Relaxed structures: R-3 NiTiO3(0001) on F-43m GaSb(111)A

3 cells of NiTiO3(0001) on 4 of GaSb(111)A, with [1-100] along [10-1]; the film is strained by −0.6% and −0.6% in the plane and +0.8% along its normal. The learned potential PET-MAD placed the film on the substrate, for up to three pairs of terminations. DFT then relaxed up to 6 Å on each side of the interface, with the rest of the substrate held and the rest of the film rigid, and the same atoms of each slab alone.

The interface (28 Ga, 24 Ni, 72 O, 28 Sb and 24 Ti atoms), relaxed in r2SCAN+rVV10:
176
Lattice="8.6404 0 0 -4.3202 7.4828 0 0 0 56" pbc="T T F"
Ga 6.496 1.234 7.051
Sb -2.151 6.231 8.167
Sb -0.083 2.436 8.434
Sb 4.427 2.434 8.428
Sb 2.173 6.338 8.434
Ga 2.172 3.735 9.008
Ga -2.151 3.876 9.355
Ga -4.188 7.411 9.356
Ga -0.111 7.408 9.353
Sb 2.162 3.74 11.822
Sb -2.159 3.747 11.995
Sb -4.312 7.479 11.994
Sb -0.005 7.479 11.993
Ga 2.16 1.247 12.829
Ga 6.48 1.247 12.829
Ga 0 4.989 12.829
Ga 4.32 4.989 12.829
Sb 2.16 1.247 15.474
Sb 6.48 1.247 15.474
Sb 0 4.989 15.474
Sb 4.32 4.989 15.474
Ga 0 2.494 16.356
Ga 4.32 2.494 16.356
Ga -2.16 6.236 16.356
Ga 2.16 6.236 16.356
Sb 0 2.494 19.002
Sb 4.32 2.494 19.002
Sb -2.16 6.236 19.002
Sb 2.16 6.236 19.002
Ga 0 0 19.884
Ga 4.32 0 19.884
Ga -2.16 3.741 19.884
Ga 2.16 3.741 19.884
Sb 0 0 22.529
Sb 4.32 0 22.529
Sb -2.16 3.741 22.529
Sb 2.16 3.741 22.529
Ga 2.16 1.247 23.411
Ga 6.48 1.247 23.411
Ga 0 4.989 23.411
Ga 4.32 4.989 23.411
Sb 2.117 1.223 26.058
Sb 6.524 1.229 26.058
Sb -0.019 4.998 26.113
Sb 4.302 5.033 26.058
Ga 4.318 2.492 26.75
Ga 0.008 2.509 27.057
Ga -2.174 6.229 27.066
Ga 2.139 6.237 27.057
Sb 4.328 2.482 29.361
Sb 0.045 2.305 29.729
Sb -2.409 6.318 29.731
Sb 2.289 6.372 29.73
Ga 4.221 0.06 30.388
Ga 6.45 3.659 30.386
Ga 2.285 3.756 30.392
Ni 8.613 0.009 31.288
Ni 0.002 4.986 31.474
O 4.276 0.641 32.282
O 2.717 3.448 32.286
O 5.926 3.404 32.281
O 1.493 0.775 32.468
O 7.199 0.931 32.468
O -0.04 3.308 32.535
O 1.461 5.811 32.534
O 4.213 5.794 32.469
O -1.462 5.862 32.53
Ni 4.309 2.497 33.085
Ti 5.855 0.046 33.258
Ti 1.405 2.377 33.259
Ti 5.654 5.072 33.252
Ti -1.36 2.576 33.694
Ti 2.754 5.038 33.7
Ti -1.437 7.364 33.694
O 5.699 1.643 34.469
O 2.865 1.718 34.47
O 4.351 4.135 34.47
O 0.077 1.792 34.653
O 1.536 4.021 34.678
O -1.632 4.138 34.675
O -2.834 6.513 34.654
O 2.711 6.674 34.655
O 0.053 6.821 34.676
Ni 8.626 0.004 35.587
Ni -0.015 4.993 35.563
Ni 4.305 2.499 35.672
Ni 5.764 4.973 36.049
Ni 1.431 2.525 36.051
Ni 1.399 7.48 36.052
O 1.349 0.662 36.986
O 7.374 0.858 36.983
O 4.191 0.988 36.986
O 5.67 3.156 36.986
O 3.053 3.352 36.983
O -0.129 3.482 36.986
O 1.349 5.651 36.986
O -1.267 5.847 36.983
O 4.191 5.977 36.986
Ti 2.865 0.004 37.828
Ti 7.185 2.498 37.828
Ti 2.865 4.993 37.828
Ti 8.624 0.004 38.405
Ti 4.304 2.498 38.405
Ti -0.016 4.992 38.405
O 2.979 1.515 39.248
O -0.205 1.645 39.247
O 5.82 1.842 39.248
O -1.341 4.009 39.248
O 4.115 4.14 39.247
O 1.5 4.336 39.248
O 2.979 6.503 39.248
O -0.206 6.634 39.247
O -2.82 6.83 39.248
Ni 5.745 0.004 40.161
Ni 1.424 2.499 40.161
Ni 5.745 4.993 40.161
Ni 2.864 0.004 40.659
Ni 7.185 2.498 40.659
Ni 2.864 4.993 40.659
O 7.11 0.662 41.573
O 4.494 0.858 41.57
O 1.311 0.988 41.573
O 2.79 3.156 41.573
O 0.173 3.352 41.57
O 5.631 3.482 41.573
O -1.531 5.651 41.573
O 4.494 5.847 41.57
O 1.311 5.977 41.573
Ti 8.625 0.004 42.414
Ti 4.305 2.498 42.414
Ti -0.016 4.993 42.414
Ti 5.744 0.004 42.992
Ti 1.424 2.498 42.992
Ti 5.744 4.992 42.992
O 0.098 1.515 43.835
O 5.555 1.645 43.834
O 2.94 1.842 43.835
O 4.419 4.009 43.835
O 1.234 4.14 43.834
O -1.38 4.336 43.835
O 0.098 6.503 43.835
O -3.086 6.634 43.834
O 2.94 6.83 43.835
Ni 2.863 0.005 44.756
Ni 7.183 2.499 44.756
Ni 2.863 4.993 44.756
Ni 8.624 0.005 45.303
Ni 4.304 2.499 45.303
Ni -0.016 4.993 45.303
O 4.242 0.715 46.254
O 1.562 0.841 46.252
O 7.113 0.951 46.255
O -0.078 3.209 46.254
O 5.883 3.335 46.252
O 2.793 3.445 46.255
O 4.242 5.703 46.254
O 1.562 5.829 46.252
O -1.527 5.939 46.255
Ti 5.745 0.003 47.129
Ti 1.425 2.498 47.129
Ti 5.745 4.992 47.129
Ti 2.865 0.003 47.628
Ti 7.185 2.497 47.628
Ti 2.865 4.992 47.628
O 5.874 1.533 48.472
O 2.683 1.622 48.474
O 0.037 1.845 48.472
O 1.554 4.027 48.472
O -1.638 4.116 48.474
O 4.357 4.34 48.472
O -2.766 6.521 48.472
O 2.683 6.61 48.474
O 0.037 6.834 48.472
Ni 8.625 0.004 48.864
Ni 4.304 2.498 48.864
Ni -0.016 4.992 48.864

The strained slab of R-3 NiTiO3(0001) alone (24 Ni, 72 O and 24 Ti atoms), relaxed in r2SCAN+rVV10:
120
Lattice="8.6404 0 0 -4.3202 7.4828 0 0 0 30.24" pbc="T T F"
Ni 8.626 0.002 6.653
Ni 4.305 2.497 6.653
Ni -0.015 4.991 6.653
O 4.249 0.715 7.118
O 1.556 0.845 7.119
O 7.11 0.942 7.118
O -0.071 3.209 7.118
O 5.877 3.339 7.119
O 2.79 3.436 7.118
O 4.249 5.703 7.118
O 1.556 5.833 7.119
O -1.53 5.931 7.118
Ti 5.745 0.002 7.944
Ti 1.425 2.497 7.944
Ti 5.745 4.991 7.944
Ti 2.865 0.003 8.459
Ti 7.186 2.497 8.459
Ti 2.865 4.991 8.459
O 5.81 1.546 9.324
O 2.73 1.669 9.324
O 0.057 1.781 9.324
O 1.49 4.04 9.324
O -1.59 4.164 9.324
O 4.377 4.276 9.324
O -2.83 6.534 9.324
O 2.73 6.658 9.324
O 0.057 6.77 9.324
Ni 8.627 0.003 10.29
Ni 4.306 2.497 10.29
Ni -0.014 4.991 10.29
Ni 5.747 0.003 10.746
Ni 1.426 2.497 10.746
Ni 5.747 4.991 10.746
O 1.352 0.66 11.697
O 7.376 0.856 11.694
O 4.194 0.986 11.697
O 5.672 3.155 11.697
O 3.056 3.351 11.694
O -0.127 3.481 11.697
O 1.352 5.649 11.697
O -1.264 5.845 11.694
O 4.194 5.975 11.697
Ti 2.867 0.002 12.538
Ti 7.187 2.497 12.538
Ti 2.867 4.991 12.538
Ti 8.627 0.002 13.115
Ti 4.307 2.496 13.115
Ti -0.014 4.991 13.115
O 2.981 1.513 13.959
O -0.203 1.644 13.957
O 5.822 1.84 13.958
O -1.339 4.007 13.959
O 4.117 4.138 13.957
O 1.502 4.334 13.958
O 2.981 6.502 13.959
O -0.203 6.632 13.957
O -2.818 6.829 13.958
Ni 5.747 0.003 14.871
Ni 1.427 2.497 14.871
Ni 5.747 4.991 14.871
Ni 2.867 0.002 15.369
Ni 7.187 2.497 15.369
Ni 2.867 4.991 15.369
O 7.112 0.66 16.284
O 4.496 0.856 16.281
O 1.313 0.986 16.284
O 2.792 3.155 16.284
O 0.176 3.351 16.281
O 5.634 3.481 16.284
O -1.528 5.649 16.284
O 4.496 5.845 16.281
O 1.313 5.975 16.284
Ti 8.627 0.002 17.125
Ti 4.307 2.497 17.125
Ti -0.013 4.991 17.125
Ti 5.747 0.002 17.702
Ti 1.426 2.496 17.702
Ti 5.747 4.991 17.702
O 0.101 1.513 18.546
O 5.557 1.644 18.544
O 2.942 1.84 18.545
O 4.421 4.007 18.546
O 1.237 4.138 18.544
O -1.378 4.334 18.545
O 0.101 6.502 18.546
O -3.083 6.632 18.544
O 2.942 6.829 18.545
Ni 2.866 0.003 19.466
Ni 7.186 2.497 19.466
Ni 2.866 4.992 19.466
Ni 8.627 0.003 20.013
Ni 4.307 2.497 20.013
Ni -0.014 4.991 20.013
O 4.244 0.713 20.965
O 1.565 0.839 20.963
O 7.115 0.949 20.965
O -0.076 3.208 20.965
O 5.885 3.333 20.963
O 2.795 3.443 20.965
O 4.244 5.702 20.965
O 1.565 5.827 20.963
O -1.525 5.938 20.965
Ti 5.747 0.002 21.84
Ti 1.427 2.496 21.84
Ti 5.747 4.99 21.84
Ti 2.867 0.001 22.339
Ti 7.187 2.496 22.339
Ti 2.867 4.99 22.339
O 5.877 1.531 23.183
O 2.685 1.62 23.184
O 0.039 1.844 23.182
O 1.556 4.025 23.183
O -1.635 4.114 23.184
O 4.359 4.338 23.182
O -2.764 6.52 23.183
O 2.685 6.609 23.184
O 0.039 6.832 23.182
Ni 8.627 0.002 23.574
Ni 4.307 2.496 23.574
Ni -0.014 4.99 23.574

The interface (28 Ga, 24 Ni, 72 O, 28 Sb and 24 Ti atoms), relaxed in r2SCAN+rVV10:
176
Lattice="8.6404 0 0 -4.3202 7.4828 0 0 0 56" pbc="T T F"
Sb 4.328 2.41 6.573
Sb -2.087 6.268 6.578
Sb 2.109 6.266 6.583
Ga 2.681 4.026 7.801
Ga 5.975 4.029 7.801
Ga 4.331 6.895 7.803
Ga 0.008 7.478 7.775
Sb 0.008 0.006 10.395
Sb -2.148 3.733 10.396
Sb 2.162 3.735 10.396
Sb 0.007 7.478 10.422
Ga 2.177 1.242 11.29
Ga 6.477 1.24 11.289
Ga 0.006 4.994 11.289
Ga 4.328 4.988 11.305
Sb 2.16 1.247 13.947
Sb 6.48 1.247 13.947
Sb 0 4.989 13.947
Sb 4.32 4.989 13.947
Ga 0 2.494 14.829
Ga 4.32 2.494 14.829
Ga -2.16 6.236 14.829
Ga 2.16 6.236 14.829
Sb 0 2.494 17.474
Sb 4.32 2.494 17.474
Sb -2.16 6.236 17.474
Sb 2.16 6.236 17.474
Ga 0 0 18.356
Ga 4.32 0 18.356
Ga -2.16 3.741 18.356
Ga 2.16 3.741 18.356
Sb 0 0 21.002
Sb 4.32 0 21.002
Sb -2.16 3.741 21.002
Sb 2.16 3.741 21.002
Ga 2.16 1.247 21.884
Ga 6.48 1.247 21.884
Ga 0 4.989 21.884
Ga 4.32 4.989 21.884
Sb 2.16 1.247 24.529
Sb 6.48 1.247 24.529
Sb 0 4.989 24.529
Sb 4.32 4.989 24.529
Ga 2.16 6.236 25.224
Ga 0.003 2.489 25.475
Ga -2.168 6.246 25.455
Ga 4.311 2.491 25.616
Sb 2.298 6.312 27.812
Sb -2.044 6.08 28.133
Sb -0.123 2.692 28.17
Ga 0.181 0.116 28.399
Sb 4.408 2.538 28.441
Ga 2.113 3.875 28.981
Ga 0.102 7.374 28.983
Ga -2.147 3.809 29.77
Sb 1.4 5.804 30.839
Ni -1.193 4.497 32.011
Ni 3.226 7.033 32.191
Ni 3.23 2.074 32.353
O 0.47 5.432 32.708
O 3.18 0.302 32.866
O 0.453 0.407 32.873
O 6.048 0.476 32.935
O -1.146 2.805 32.894
O 4.796 2.895 32.863
O 1.72 3.018 32.85
O -2.589 5.483 32.857
O 3.189 5.284 32.965
Ti 0.347 2.074 33.681
Ti 4.723 4.553 33.701
Ti 0.324 7.105 33.777
Ti 6.146 2.059 34.178
Ti 1.844 4.535 34.24
Ti -2.559 7.053 34.167
O -1.021 6.312 35.043
O 4.729 1.107 35.075
O 1.653 1.228 35.061
O 7.627 1.346 35.077
O 0.419 3.606 35.059
O 5.964 3.713 35.084
O 3.301 3.817 35.102
O 4.754 6.09 35.081
O 1.628 6.194 35.088
Ni 3.225 2.042 36.035
Ni -1.091 4.543 36.019
Ni 3.232 7.038 36.021
Ni 0.349 2.052 36.477
Ni 4.675 4.542 36.494
Ni 0.345 7.028 36.503
O 0.273 0.209 37.424
O 6.297 0.406 37.421
O 3.115 0.536 37.424
O 4.593 2.704 37.424
O 1.977 2.9 37.421
O -1.206 3.03 37.424
O 0.273 5.198 37.424
O -2.343 5.394 37.421
O 3.115 5.524 37.424
Ti 6.108 2.046 38.265
Ti 1.788 4.54 38.265
Ti -2.532 7.034 38.265
Ti 3.228 2.046 38.842
Ti -1.093 4.54 38.842
Ti 3.228 7.034 38.842
O 1.902 1.062 39.686
O 7.358 1.193 39.684
O 4.744 1.389 39.685
O 6.222 3.557 39.686
O 3.038 3.687 39.684
O 0.423 3.884 39.685
O 1.902 6.051 39.686
O -1.282 6.181 39.684
O 4.744 6.378 39.685
Ni 0.348 2.046 40.598
Ni 4.668 4.54 40.598
Ni 0.348 7.035 40.598
Ni 6.108 2.046 41.096
Ni 1.788 4.54 41.096
Ni -2.532 7.034 41.096
O 6.033 0.209 42.011
O 3.417 0.406 42.008
O 0.235 0.536 42.01
O 1.713 2.704 42.011
O -0.903 2.9 42.008
O 4.555 3.03 42.01
O -2.607 5.198 42.011
O 3.417 5.394 42.008
O 0.235 5.524 42.01
Ti 3.228 2.046 42.852
Ti -1.092 4.54 42.852
Ti 3.228 7.034 42.852
Ti 0.348 2.046 43.429
Ti 4.668 4.54 43.429
Ti 0.348 7.034 43.429
O 7.662 1.062 44.273
O 4.478 1.193 44.271
O 1.863 1.389 44.272
O 3.342 3.557 44.273
O 0.158 3.687 44.271
O 6.184 3.884 44.272
O -0.978 6.051 44.273
O 4.478 6.181 44.271
O 1.863 6.378 44.272
Ni 6.107 2.046 45.193
Ni 1.787 4.541 45.193
Ni -2.534 7.035 45.193
Ni 3.228 2.046 45.74
Ni -1.092 4.54 45.74
Ni 3.228 7.035 45.74
O 3.165 0.262 46.692
O 0.486 0.388 46.69
O 6.037 0.498 46.692
O -1.155 2.757 46.692
O 4.806 2.882 46.69
O 1.716 2.993 46.692
O 3.165 5.251 46.692
O 0.486 5.377 46.69
O -2.604 5.487 46.692
Ti 0.348 2.045 47.566
Ti 4.668 4.539 47.566
Ti 0.348 7.034 47.566
Ti 6.109 2.045 48.065
Ti 1.788 4.539 48.065
Ti -2.532 7.033 48.065
O 4.798 1.08 48.91
O 1.606 1.169 48.911
O 7.601 1.393 48.909
O 0.478 3.574 48.91
O 5.926 3.663 48.911
O 3.28 3.887 48.909
O 4.798 6.069 48.91
O 1.606 6.158 48.911
O -1.04 6.381 48.909
Ni 3.228 2.045 49.301
Ni -1.092 4.54 49.301
Ni 3.228 7.034 49.301
